Relaxed structures from a DFT study of one Ar atom in amorphous Al2O3

They can include metastable forms, forms that only their symmetry keeps from distorting, and reference structures, such as a clean host or a free molecule. Many lattices were held, and may come from another functional. Learned potentials proposed many of the starting structures, and made any amorphous part.

A cell of the film with one added Ar (44 Al, 1 Ar and 66 O atoms), relaxed in r2SCAN+rVV10:
111
Lattice="10.6139 0.2019 -0.0812 0.2051 10.4397 0.0817 -0.0817 0.0798 10.5084" pbc="T T T"
Al 2.666 0.401 0.009
O 9.336 0.89 0.042
O 2.853 6.069 0.132
O 5.576 1.747 0.228
Al 6.632 8.222 0.255
O 0.622 4.617 0.385
O 4.917 7.863 0.413
Al 4.937 3.392 0.618
Al 1.177 6.344 0.696
Al 9.101 7.204 0.724
O 8.613 5.209 0.78
Al 0.114 1.573 0.853
O 1.892 2.163 0.933
O 5.512 5.123 0.928
O 6.842 9.943 0.88
Al 0.602 8.971 0.966
Al 4.238 6.444 1.15
Al 8.573 10.402 1.249
O 9.488 8.936 1.321
O 3.563 0.165 1.625
Al 5.319 0.529 1.561
O 9.838 3.024 1.627
O 7.383 7.3 1.711
O 1.748 7.839 1.658
O 0.775 0.085 1.777
Al 7.107 5.196 1.775
O 10.384 6.526 1.834
Al 10.37 4.757 2.031
O 4.267 3.115 2.293
O 6.992 3.406 2.321
Al 2.497 2.92 2.486
O 8.5 0.922 2.608
Al 8.603 2.753 2.862
O 1.31 4.113 2.904
O 3.733 6.548 2.875
Al 2.445 10.497 2.902
O 5.958 0.99 3.153
Al 2.204 7.476 3.254
Al 5.672 2.729 3.37
O 6.979 5.647 3.516
Al 7.247 7.483 3.507
O 2.33 1.596 3.641
O 9.407 4.447 3.579
O 2.517 9.1 3.911
O 5.625 7.959 4.072
Al 7.693 0.578 4.199
O 1.363 6.326 4.217
O 7.683 9.173 4.2
Al 4.435 6.769 4.493
O 8.146 2.34 4.55
Al 8.326 5.315 4.649
Al 1.045 4.551 4.674
O 8.596 7.019 4.738
O 5.219 2.779 5.063
O 2.622 3.833 5.077
Al 1.973 2.041 5.357
O 0.348 2.81 5.376
Al 9.059 8.582 5.376
Al 6.078 9.126 5.391
O 4.602 10.147 5.357
O 5.006 5.488 5.477
O 9.346 10.486 5.459
O 3.145 7.493 5.637
O 0.242 8.351 5.601
O 1.585 0.266 5.774
O 6.712 0.391 5.828
Al 9.289 2.859 5.806
Al 3.085 9.344 5.755
Al 1.343 6.985 5.897
Al 5.048 1.214 6.006
Al 4.105 3.947 5.968
O 8.487 4.441 6.198
O 0.5 5.395 6.197
Al 0.3 10.001 6.296
O 3.346 1.933 6.514
O 5.865 7.916 6.683
O 8.297 8.768 7.017
O 9.101 1.836 7.207
Al 5.164 6.253 7.169
Al 8.385 10.626 7.159
Ar 6.309 3.166 7.57
O 4.179 4.711 7.563
O 3.227 9.439 7.641
O 5.084 0.927 7.771
O 1.23 7.214 7.775
Al 8.106 4.829 7.917
Al 0.52 5.571 7.916
O 6.859 6.046 7.898
O 10.494 9.999 7.882
Al 3.33 0.772 7.967
Al 7.203 7.855 8.09
O 4.155 6.896 8.55
O 1.726 4.555 8.588
O 9.607 5.486 8.591
O 7.542 0.672 8.705
Al 0.801 8.597 8.828
Al 8.927 1.891 9.015
Al 3.32 5.298 9.035
Al 4.295 8.601 9.042
O 6.094 8.985 9.013
O 2.296 1.588 9.101
O 8.203 3.548 9.211
Al 5.848 0.433 9.282
O 10.552 2.797 9.619
Al 1.765 3.193 9.779
O 7.939 7.667 9.812
O 4.236 10.294 9.771
O 3.54 3.794 10.067
Al 9.576 4.364 10.062
O 1.603 9.614 10.11
O 0.115 7.571 10.168

A cell of the film with one added Ar (44 Al, 1 Ar and 66 O atoms), relaxed in r2SCAN+rVV10:
111
Lattice="10.6139 0.2019 -0.0812 0.2051 10.4397 0.0817 -0.0817 0.0798 10.5084" pbc="T T T"
Al 2.634 0.273 0.015
O 9.233 1.106 0.113
O 2.867 5.988 0.124
O 5.645 1.766 0.283
O 0.558 4.612 0.35
Al 6.587 8.211 0.256
O 4.874 7.859 0.407
Al 4.958 3.388 0.644
Al 9.086 7.219 0.636
Al 1.185 6.285 0.665
Al 0.688 8.881 0.745
Al 0.124 1.672 0.824
O 8.601 5.114 0.794
O 9.513 9.003 0.891
O 6.802 9.925 0.878
O 1.855 2.31 0.974
O 5.521 5.128 0.963
Al 8.531 10.396 1.106
Al 4.218 6.431 1.152
O 0.967 0.076 1.418
O 3.608 0.196 1.601
Al 5.35 0.555 1.593
O 1.744 7.785 1.616
O 7.428 7.349 1.736
O 9.909 2.994 1.838
Al 7.12 5.176 1.788
O 10.331 6.564 1.754
Al 10.372 4.79 2.044
O 4.287 3.128 2.335
O 6.994 3.38 2.334
Al 2.501 3 2.5
O 8.431 0.748 2.578
Al 8.512 2.523 2.739
Al 2.274 0.102 2.75
O 1.396 4.272 2.837
O 3.719 6.551 2.872
O 5.959 1.012 3.203
Al 2.211 7.5 3.228
Ar 10.348 9.068 3.347
Al 5.666 2.752 3.433
O 7.098 5.623 3.52
O 2.257 1.624 3.601
Al 7.252 7.474 3.555
O 9.731 4.711 3.76
O 2.552 9.147 3.838
O 5.606 7.936 4.062
Al 7.659 0.536 4.24
O 1.328 6.419 4.231
O 7.619 9.168 4.312
O 8.203 2.297 4.466
Al 4.384 6.79 4.498
Al 0.927 4.594 4.611
Al 8.428 5.347 4.69
O 8.528 7.052 4.888
O 5.267 2.824 5.147
O 2.563 3.846 5.084
Al 1.93 2.047 5.347
O 0.314 2.76 5.411
Al 6.031 9.121 5.385
O 4.61 10.207 5.366
O 4.906 5.497 5.478
O 3.131 7.565 5.611
Al 9.038 8.579 5.552
O 9.326 10.466 5.559
O 1.538 0.253 5.736
Al 3.077 9.404 5.736
Al 9.265 2.811 5.791
O 6.692 0.434 5.879
Al 1.365 6.972 5.927
O 0.211 8.314 5.928
Al 4.061 3.927 6.005
Al 5.059 1.274 6.073
O 8.388 4.351 6.167
O 0.48 5.387 6.19
Al 0.288 10.034 6.441
O 3.3 1.938 6.516
O 5.854 7.915 6.673
Al 8.076 0.224 7.115
O 9.052 1.818 7.219
Al 5.178 6.216 7.157
O 8.275 8.822 7.151
O 4.356 4.596 7.623
O 3.292 9.506 7.608
O 5.115 1.208 7.848
Al 8.057 4.811 7.847
O 6.855 6.04 7.835
O 1.408 7.067 7.789
Al 0.561 5.49 7.903
Al 3.351 0.839 8.021
O 10.623 10.017 8.043
Al 7.138 7.851 8.097
O 9.591 5.453 8.506
O 4.165 6.872 8.525
O 1.784 4.476 8.558
Al 0.926 8.467 8.736
O 7.528 0.667 8.771
Al 8.846 1.941 9.013
Al 3.379 5.239 9.025
Al 4.25 8.612 9.035
O 6.06 9.009 9.009
O 8.067 3.567 9.114
O 2.2 1.52 9.169
Al 5.822 0.507 9.312
O 10.483 2.853 9.606
O 4.263 10.358 9.742
Al 1.784 3.183 9.808
O 7.836 7.557 9.799
Al 9.516 4.404 9.985
O 1.885 9.317 9.991
O 3.576 3.738 10.069
O 0.172 7.465 10.057

A cell of the film with one added Ar (44 Al, 1 Ar and 66 O atoms), relaxed in r2SCAN+rVV10:
111
Lattice="10.6139 0.2019 -0.0812 0.2051 10.4397 0.0817 -0.0817 0.0798 10.5084" pbc="T T T"
O 9.284 0.873 0.008
O 5.702 1.741 0.125
O 2.853 6.046 0.24
Al 6.661 8.298 0.201
O 4.953 7.901 0.258
O 0.596 4.595 0.396
Al 4.971 3.331 0.547
O 8.514 5.237 0.685
Al 9.131 7.174 0.654
Al 10.635 1.736 0.77
Al 1.189 6.312 0.833
O 1.787 2.09 0.898
O 5.438 5.117 0.933
O 6.832 9.949 0.927
Al 4.27 6.577 1.108
Al 0.635 8.909 1.106
O 9.481 8.908 1.286
Al 8.568 10.385 1.263
Al 5.266 0.621 1.542
O 9.74 3.07 1.527
O 3.511 0.121 1.568
Al 7.051 5.255 1.738
O 7.353 7.262 1.666
O 0.702 0.076 1.841
O 10.317 6.475 1.871
O 1.755 7.776 1.871
Al 10.349 4.719 2.045
O 4.333 2.604 2.103
O 6.903 3.47 2.337
Al 2.457 2.806 2.389
O 8.532 1.022 2.529
Al 2.216 0.103 2.807
Al 8.533 2.801 2.816
O 4.113 7.029 2.852
O 1.24 3.979 2.958
O 6.025 0.902 3.16
Ar 3.782 4.659 3.318
Al 5.694 2.613 3.379
Al 7.487 7.686 3.402
O 9.188 4.47 3.475
Al 2.47 7.561 3.5
O 6.734 5.758 3.563
O 2.343 1.627 3.682
O 8.189 9.233 3.825
O 2.546 9.257 3.974
Al 7.758 0.542 4.115
O 1.517 6.256 4.211
Al 5.172 6.583 4.238
O 6.005 8.109 4.284
O 8.082 2.321 4.506
Al 8.202 5.318 4.647
Al 1.051 4.558 4.74
O 8.623 6.987 4.667
O 5.261 2.821 5.087
O 0.265 2.839 5.328
Al 9.131 8.589 5.251
Al 1.928 2.066 5.419
O 2.523 3.848 5.39
O 4.61 10.19 5.473
O 9.384 10.518 5.485
O 4.917 5.533 5.595
O 3.015 7.616 5.642
O 0.267 8.356 5.575
Al 6.017 9.146 5.697
O 6.744 0.315 5.773
Al 9.216 2.832 5.771
Al 3.066 9.398 5.792
O 1.56 0.328 5.88
Al 1.356 6.994 5.906
Al 5.12 1.266 6.023
Al 4.097 3.862 6.157
O 8.324 4.391 6.164
O 0.394 5.451 6.181
Al 0.308 9.978 6.335
O 3.389 1.954 6.516
O 8.178 8.719 6.838
O 5.706 7.912 6.883
Al 8.449 10.582 7.133
O 9.1 1.84 7.188
Al 5.121 6.212 7.259
O 3.289 9.511 7.66
O 5.192 1.188 7.792
O 4.4 4.558 7.759
O 1.151 7.211 7.81
Al 8.034 4.775 7.899
Al 0.483 5.556 7.917
O 6.851 6.043 7.9
O 10.386 9.91 7.895
Al 3.417 0.843 7.992
Al 7.203 7.848 8.083
O 1.739 4.555 8.566
O 9.565 5.395 8.567
O 4.038 6.854 8.564
O 7.585 0.609 8.651
Al 0.719 8.549 8.9
Al 4.339 8.616 8.947
Al 8.868 1.877 8.979
O 6.142 9.073 8.979
O 2.25 1.58 9.069
O 8.047 3.493 9.141
Al 3.323 5.244 9.113
Al 5.905 0.523 9.258
O 10.472 2.798 9.585
O 4.266 10.364 9.713
Al 1.681 3.175 9.765
O 7.964 7.709 9.766
Al 9.487 4.317 10.071
O 3.447 3.747 10.171
O 1.564 9.56 10.168
O 0.129 7.492 10.255
Al 2.559 0.437 10.459

A cell of the film with one added Ar (44 Al, 1 Ar and 66 O atoms), relaxed in r2SCAN+rVV10:
111
Lattice="10.6139 0.2019 -0.0812 0.2051 10.4397 0.0817 -0.0817 0.0798 10.5084" pbc="T T T"
Al 2.638 0.348 -0.019
O 9.283 0.936 0.03
O 5.618 1.744 0.182
O 2.845 6.049 0.175
O 4.986 7.892 0.237
Al 6.701 8.307 0.163
O 0.579 4.613 0.423
Al 4.898 3.345 0.568
O 8.531 5.208 0.711
Al 9.144 7.252 0.65
Al 1.178 6.296 0.829
Al 0.025 1.592 0.877
O 1.79 2.161 0.905
O 5.43 5.104 0.875
O 6.856 9.979 0.867
Al 4.275 6.551 1.048
Al 0.667 8.924 1.088
O 9.532 8.976 1.263
Al 8.583 10.422 1.264
Al 5.29 0.53 1.526
O 3.522 0.143 1.586
O 9.749 3.068 1.647
O 7.456 7.393 1.572
Al 7.041 5.178 1.674
O 0.756 0.095 1.807
O 1.752 7.761 1.847
O 10.289 6.518 1.885
Al 10.223 4.771 2.115
O 4.187 2.83 2.164
Al 2.37 2.857 2.432
O 6.821 3.44 2.369
O 8.478 1.036 2.553
Al 2.233 0.085 2.83
O 4.089 6.995 2.78
Al 8.473 2.825 2.886
O 1.195 4.05 2.991
O 5.922 0.896 3.144
O 6.722 5.882 3.289
Al 7.544 7.69 3.325
Al 5.579 2.593 3.384
Al 2.472 7.517 3.444
O 8.998 4.514 3.549
O 2.28 1.62 3.684
Ar 3.952 4.74 3.75
O 8.272 9.212 3.829
O 2.565 9.199 3.97
Al 5.267 6.648 4.109
O 6.004 8.222 4.107
Al 7.824 0.511 4.159
O 1.547 6.242 4.231
O 8.016 2.291 4.558
O 8.494 6.948 4.717
Al 0.984 4.543 4.764
Al 7.781 5.341 4.769
O 5.174 2.735 5.142
O 0.18 2.808 5.305
Al 9.13 8.501 5.279
Al 1.803 1.985 5.409
O 2.418 3.748 5.429
O 5.837 5.715 5.501
O 4.597 10.17 5.462
O 9.402 10.505 5.509
O 0.279 8.295 5.581
Al 6.014 9.128 5.594
O 3.125 7.529 5.659
O 1.548 0.243 5.84
O 6.757 0.253 5.772
Al 9.143 2.862 5.801
Al 3.086 9.335 5.793
Al 1.411 6.96 5.913
Al 5.171 1.173 6.041
O 8.26 4.377 6.232
O 0.402 5.454 6.198
Al 3.901 3.51 6.279
Al 0.308 9.909 6.332
O 3.274 1.845 6.565
O 5.778 7.973 6.848
O 8.283 8.705 6.892
Al 5.255 6.236 7.144
O 9.103 1.841 7.212
Al 8.508 10.557 7.178
O 4.327 4.666 7.481
O 3.293 9.464 7.659
O 5.164 1.209 7.808
O 1.208 7.202 7.816
Al 8.02 4.802 7.941
Al 0.475 5.57 7.924
O 10.423 9.911 7.91
Al 3.396 0.774 8.035
O 6.858 6.081 8.016
Al 7.241 7.876 8.079
O 1.732 4.548 8.537
O 4.136 6.837 8.509
O 9.565 5.42 8.579
O 7.581 0.631 8.666
Al 0.748 8.536 8.903
Al 4.372 8.585 8.942
Al 8.861 1.911 8.994
Al 3.327 5.284 9.011
O 6.154 9.09 8.966
O 2.238 1.554 9.099
O 8.046 3.516 9.173
Al 5.903 0.527 9.277
O 10.476 2.833 9.605
O 8.028 7.768 9.726
O 4.26 10.342 9.72
Al 1.701 3.183 9.754
O 3.509 3.756 10.001
Al 9.511 4.353 10.069
O 0.138 7.489 10.247
O 1.602 9.536 10.161

A cell of the film (44 Al and 66 O atoms), relaxed in r2SCAN+rVV10:
110
Lattice="10.6139 0.2019 -0.0812 0.2051 10.4397 0.0817 -0.0817 0.0798 10.5084" pbc="T T T"
Al 2.664 0.389 -0.001
O 9.318 0.881 0.042
O 2.823 6.066 0.095
Al 6.636 8.242 0.198
O 5.614 1.76 0.264
O 0.589 4.597 0.364
O 4.924 7.877 0.355
Al 4.918 3.383 0.621
O 8.572 5.168 0.72
Al 9.132 7.213 0.679
Al 1.183 6.306 0.775
Al 0.085 1.549 0.871
O 1.836 2.168 0.948
O 5.513 5.117 0.857
O 6.849 9.917 0.908
Al 4.241 6.439 1.037
Al 0.655 8.907 1.089
Al 8.581 10.389 1.258
O 9.495 8.923 1.375
O 3.557 0.188 1.609
Al 5.321 0.519 1.561
O 9.811 2.999 1.644
Al 7.09 5.19 1.72
O 7.396 7.251 1.672
O 0.771 0.064 1.823
O 10.332 6.489 1.841
O 1.79 7.751 1.798
Al 10.309 4.73 2.027
O 4.233 3.142 2.314
O 6.923 3.43 2.344
Al 2.452 2.933 2.49
O 8.459 0.933 2.598
Al 2.262 0.068 2.837
Al 8.542 2.759 2.848
O 3.893 6.453 2.794
O 1.245 4.112 2.933
O 5.922 0.981 3.167
Al 5.622 2.703 3.395
Al 2.457 7.452 3.397
Al 7.345 7.628 3.414
O 9.179 4.482 3.469
O 6.74 5.693 3.522
O 2.321 1.613 3.648
O 2.663 9.132 3.916
O 5.695 7.987 4.006
Al 5.091 6.355 4.063
Al 7.733 0.589 4.227
O 1.47 6.32 4.242
O 7.748 9.214 4.166
O 8.155 2.332 4.546
Al 8.205 5.308 4.642
Al 1.132 4.601 4.706
O 8.548 7.005 4.656
O 5.316 2.809 5.135
O 2.659 3.817 5.095
Al 1.958 2.044 5.366
O 0.331 2.86 5.365
Al 9.065 8.561 5.361
Al 6.048 9.129 5.375
O 4.636 10.204 5.413
O 4.926 5.472 5.5
O 9.37 10.488 5.472
O 0.216 8.332 5.582
O 1.584 0.272 5.78
Al 9.275 2.863 5.808
O 3.029 7.591 5.8
Al 3.122 9.358 5.796
O 6.744 0.363 5.853
Al 1.358 7.018 5.929
Al 5.133 1.255 6.064
Al 4.117 3.881 6.056
O 8.353 4.412 6.17
O 0.47 5.422 6.188
Al 0.319 9.967 6.302
O 3.356 1.973 6.516
O 5.878 7.918 6.651
O 8.321 8.731 6.996
Al 5.102 6.29 7.125
O 9.095 1.838 7.203
Al 8.433 10.596 7.167
O 4.337 4.628 7.645
O 3.326 9.561 7.668
O 5.162 1.236 7.843
O 1.13 7.216 7.836
Al 8.004 4.799 7.891
Al 0.485 5.558 7.914
O 6.811 6.053 7.875
O 10.484 9.993 7.896
Al 3.396 0.887 8.005
Al 7.188 7.853 8.05
O 1.73 4.538 8.543
O 9.55 5.423 8.541
O 4.107 6.91 8.517
O 7.571 0.622 8.706
Al 0.741 8.584 8.896
Al 8.883 1.883 9.001
Al 3.329 5.264 9.015
Al 4.297 8.644 8.994
O 6.098 9.025 8.967
O 2.255 1.596 9.119
O 8.059 3.506 9.126
Al 5.875 0.518 9.282
O 10.477 2.803 9.612
Al 1.709 3.213 9.801
O 7.948 7.684 9.781
O 4.284 10.364 9.768
Al 9.506 4.342 10.014
O 3.487 3.784 10.11
O 1.62 9.56 10.171
O 0.104 7.556 10.259

A cell of the film with one added Ar (44 Al, 1 Ar and 66 O atoms), relaxed in r2SCAN+rVV10:
111
Lattice="10.3617 -0.0377 0.2703 -0.0327 10.7038 -0.0019 0.276 0.0016 10.5799" pbc="T T T"
Al 4.896 2.12 0.479
Al 5.345 5.029 0.51
O 2.328 10.067 0.535
O 5.175 0.338 0.648
O 3.975 3.869 0.65
O 9.831 9.76 0.725
Al 1.877 7.458 0.787
Al 7.873 6.03 0.896
O 9.507 5.288 0.981
Al 4.539 7.96 1.009
O 6.774 4.608 1.548
O 1.948 5.837 1.514
O 4.958 6.366 1.595
O 7.493 0.481 1.719
Al 2.267 4.047 1.746
O 10.099 1.327 1.836
O 0.364 7.696 1.773
O 2.414 2.096 2.141
Al 0.218 5.864 2.098
O 5.386 2.38 2.231
O 2.982 8.294 2.204
Al 2.712 10.089 2.178
Al 5.934 10.486 2.245
O 7.62 7.07 2.318
O 5.489 8.714 2.408
Al 10.139 9.27 2.437
Al 8.559 1.337 2.704
O 0.605 4.166 2.699
Al 0.948 1.413 2.799
O 4.096 0.235 2.928
Al 6.64 3.471 2.852
O 1.126 10.329 2.927
Al 5.95 6.969 3.02
O 8.327 3.037 3.139
Al 3.864 2.214 3.164
O 3.399 4.024 3.288
O 8.952 8.925 3.691
Al 3.192 7.871 3.93
O 9.72 6.076 3.985
Al 8.305 7.281 4.021
Al 9.763 3.572 4.144
O 4.534 6.755 4.132
O 6.334 10.643 4.051
O 8.914 0.655 4.271
O 0.421 2.161 4.313
Al 3.471 5.337 4.402
O 7.038 6.016 4.374
O 2.125 6.54 4.45
O 6.06 3.568 4.551
Al 4.688 10.668 4.655
O 3.26 9.395 4.811
Al 7.868 9.961 4.787
O 4.133 1.722 4.86
Al 0.499 6.3 5.078
O 7.123 8.364 5.274
Al 7.12 4.683 5.448
O 8.738 3.937 5.625
Al 9.953 0.891 5.755
Al 4.817 3.086 5.756
O 3.821 4.583 5.954
O 0.825 10.419 5.983
O 0.646 4.841 6.066
O 10.26 7.667 6.058
Al 2.542 10.006 6.32
O 5.106 10.08 6.349
O 8.534 10.528 6.471
Al 6 8.47 6.654
O 6.176 4.779 6.921
Al 0.306 8.935 6.86
O 2.985 0.812 7.132
O 10.372 2.065 7.146
O 5.325 2.311 7.243
Al 9.527 3.666 7.269
O 4.879 7.29 7.283
Al 4.492 5.585 7.385
O 2.063 8.72 7.422
Al 4.867 0.62 7.632
Al 1.552 4.794 7.57
Ar 8.511 6.239 7.57
Al 1.547 1.74 7.704
O 2.346 3.288 8.025
O 2.713 6.024 7.952
O 7.996 3.183 8.108
O 7.119 8.611 8.067
Al 8.138 10.16 8.16
Al 6.194 3.55 8.275
O 6.493 0.33 8.515
O 9.692 9.121 8.531
O 10.393 4.464 8.738
Al 2.712 7.637 8.708
O 4.674 4.487 8.838
O 4.111 10.155 8.887
O 1.246 0.903 9.265
O 8.745 0.533 9.472
Al 7.101 7.538 9.487
Al 8.048 2.145 9.554
Al 3.282 3.546 9.599
Al 2.878 0.354 9.774
O 3.825 1.854 9.839
O 1.233 7.644 9.766
Al 5.639 10.127 9.777
O 6.435 2.785 9.98
O 6.788 5.879 10.024
Al 10.049 8.438 10.132
O 8.643 7.433 10.336
O 3.619 7.554 10.283
O 6.017 8.562 10.4
O 9.461 2.603 10.492
Al 10.453 4.037 10.479
O 1.79 3.776 10.6
Al 10.111 0.792 10.665

A cell of the film with one added Ar (44 Al, 1 Ar and 66 O atoms), relaxed in r2SCAN+rVV10:
111
Lattice="10.3617 -0.0377 0.2703 -0.0327 10.7038 -0.0019 0.276 0.0016 10.5799" pbc="T T T"
Al 4.685 2.25 0.503
Al 5.419 4.943 0.536
O 2.43 10.019 0.491
O 5.354 0.565 0.603
O 3.898 3.961 0.633
Al 1.809 7.479 0.673
Al 4.38 7.747 0.781
O 9.918 9.838 0.759
O 9.488 5.345 0.903
Al 7.845 6.062 0.964
O 1.902 5.889 1.405
O 6.791 4.576 1.646
O 5.041 6.376 1.564
Ar 7.332 9.582 1.598
Al 2.22 4.135 1.663
O 0.346 7.725 1.704
O 10.142 1.431 1.818
O 7.359 1.709 2.005
O 2.464 2.011 2.03
O 3.114 8.219 2.035
Al 0.198 5.893 2.064
Al 2.806 10.012 2.155
O 5.157 2.431 2.305
Al 5.9 0.693 2.36
O 7.537 7.013 2.434
Al 10.219 9.286 2.476
O 0.631 4.225 2.649
Al 1.028 1.397 2.77
O 4.25 0.052 2.869
Al 8.819 1.765 2.897
Al 6.797 3.309 2.856
O 1.21 10.327 2.876
Al 5.897 6.657 3.232
Al 3.669 2.366 3.265
O 3.132 4.042 3.271
O 8.55 3.39 3.471
O 5.245 8.352 3.514
Al 3.525 7.709 3.806
O 9.066 8.909 3.75
O 6.485 0.055 3.984
O 9.743 6.136 3.988
O 4.425 6.189 4.126
Al 8.27 7.306 4.105
O 9.012 0.66 4.214
O 0.509 2.172 4.294
O 2.095 6.763 4.337
Al 10.081 3.827 4.417
Al 4.928 9.91 4.379
O 6.177 3.43 4.583
Al 3.046 5.194 4.552
O 7.068 6.017 4.559
O 3.204 9.26 4.696
O 3.929 1.791 4.843
Al 7.935 10.015 4.786
Al 0.538 6.466 5.025
O 7.298 8.412 5.34
Al 7.215 4.584 5.488
O 1.084 4.794 5.521
Al 9.993 0.881 5.727
Al 4.818 2.991 5.702
O 8.899 4.073 5.893
O 0.76 10.305 5.879
O 3.79 4.449 5.999
Al 2.503 9.943 6.136
O 5.181 9.895 6.233
O 10.129 7.414 6.419
O 8.522 10.634 6.48
Al 6.128 8.365 6.672
Al 0.271 8.889 6.9
O 6.243 4.706 6.954
O 2.953 0.689 7.056
O 10.371 2.003 7.15
O 5.284 2.216 7.221
O 4.975 7.202 7.246
Al 1.576 4.693 7.259
Al 4.527 5.522 7.293
O 2.048 8.704 7.339
Al 4.879 0.482 7.462
Al 9.345 3.443 7.479
Al 1.579 1.66 7.649
O 2.645 5.976 7.762
O 2.279 3.235 7.954
O 7.222 8.547 8.092
O 7.859 2.972 8.223
Al 8.131 10.223 8.191
Al 6.097 3.467 8.266
O 6.484 0.254 8.458
O 10.376 4.519 8.492
Al 2.58 7.537 8.567
O 9.714 9.294 8.573
O 4.606 4.455 8.765
O 4.13 10.211 8.863
O 1.233 0.88 9.232
Al 3.202 3.587 9.506
Al 7.084 7.537 9.514
Al 2.866 0.345 9.735
O 8.591 0.53 9.716
O 1.148 7.661 9.677
Al 7.919 2.168 9.814
Al 5.611 10.202 9.806
O 3.708 1.9 9.858
O 6.316 2.953 10.098
O 6.834 5.871 10.063
O 3.519 7.398 10.09
Al 10.017 8.522 10.147
Al 10.447 4.166 10.323
O 9.513 2.688 10.373
O 8.594 7.543 10.423
O 5.89 8.568 10.409
O 1.744 3.856 10.503
Al 10.156 0.866 10.655

A cell of the film with one added Ar (44 Al, 1 Ar and 66 O atoms), relaxed in r2SCAN+rVV10:
111
Lattice="10.3617 -0.0377 0.2703 -0.0327 10.7038 -0.0019 0.276 0.0016 10.5799" pbc="T T T"
Al 4.817 2.2 0.516
O 2.421 10.075 0.52
O 5.146 0.445 0.605
O 3.954 3.907 0.698
O 9.894 9.838 0.717
Al 5.25 5.135 0.768
O 9.585 5.407 0.754
Al 8.069 6.353 0.809
Al 1.905 7.472 0.763
Ar 7.878 3.497 1.022
Al 4.549 8.136 1.01
O 1.935 5.848 1.513
O 4.852 6.565 1.62
O 7.463 0.59 1.676
O 10.011 1.537 1.694
Al 2.211 4.068 1.738
O 0.299 7.695 1.654
O 2.351 2.178 2.045
Al 0.203 5.876 2.026
Al 5.897 -0.004 2.223
O 2.906 8.304 2.174
Al 2.69 10.079 2.184
O 5.331 2.276 2.35
O 6.071 4.693 2.34
O 5.304 9.022 2.343
O 7.522 6.931 2.357
Al 10.117 9.257 2.414
O 0.489 4.16 2.616
Al 8.552 1.354 2.705
Al 0.883 1.467 2.661
O 1.062 10.392 2.815
O 3.928 0.355 2.985
Al 5.931 6.291 3.106
Al 3.714 2.228 3.209
Al 6.505 3.29 3.244
O 3.238 4.019 3.4
O 8.254 2.951 3.471
O 8.926 8.844 3.65
Al 3.415 7.867 3.819
O 9.72 6.119 3.915
O 6.378 0.089 4.028
Al 8.218 7.255 4.044
O 9.027 0.509 4.141
Al 9.815 3.591 4.236
O 4.508 6.546 4.184
O 0.433 2.126 4.256
O 2.089 6.841 4.362
O 7.116 5.922 4.543
Al 4.73 -0.003 4.64
Al 3.107 5.313 4.592
Al 7.835 9.95 4.711
O 3.404 9.363 4.793
O 4.099 1.754 4.9
O 6.172 3.468 4.952
Al 0.522 6.35 4.968
O 7.072 8.376 5.211
Al 10.015 0.761 5.649
O 1.315 4.866 5.576
Al 7.248 4.68 5.716
Al 4.717 3.073 5.846
O 8.968 4.079 5.813
O 0.81 10.192 5.804
O 3.913 4.633 6.057
Al 2.529 9.929 6.223
O 10.085 7.328 6.327
O 5.22 10.134 6.333
O 8.522 10.529 6.391
Al 6.012 8.484 6.629
Al 0.36 8.743 6.804
O 2.962 0.737 7.038
O 10.414 1.923 7.08
O 6.353 4.999 7.196
Al 1.667 4.784 7.3
O 2.112 8.641 7.335
O 5.209 2.369 7.353
Al 9.445 3.395 7.43
Al 4.551 5.66 7.443
O 4.855 7.389 7.381
Al 4.883 0.636 7.589
Al 1.587 1.692 7.681
O 2.729 6.007 7.944
O 7.841 2.981 7.977
O 2.324 3.271 7.964
O 7.207 8.539 7.991
Al 8.243 10.059 8.085
Al 6.132 3.594 8.348
O 10.415 4.587 8.39
O 9.816 9.173 8.448
O 6.6 0.407 8.511
Al 2.774 7.626 8.673
O 4.653 4.551 8.885
O 4.193 10.243 8.866
O 1.315 0.822 9.213
Al 7.854 1.849 9.348
Al 7.074 7.527 9.447
O 8.742 0.359 9.517
Al 3.252 3.608 9.557
O 1.282 7.696 9.721
Al 2.94 0.377 9.783
O 9.664 2.558 9.847
Al 5.706 10.208 9.779
O 3.758 1.932 9.868
O 6.373 2.731 9.946
Al 10.147 8.56 10.073
Al 10.504 4.113 10.177
O 8.663 7.63 10.231
O 6.892 5.879 10.315
O 3.653 7.594 10.257
O 6.047 8.613 10.335
O 1.768 3.879 10.508
Al 10.164 0.843 10.55
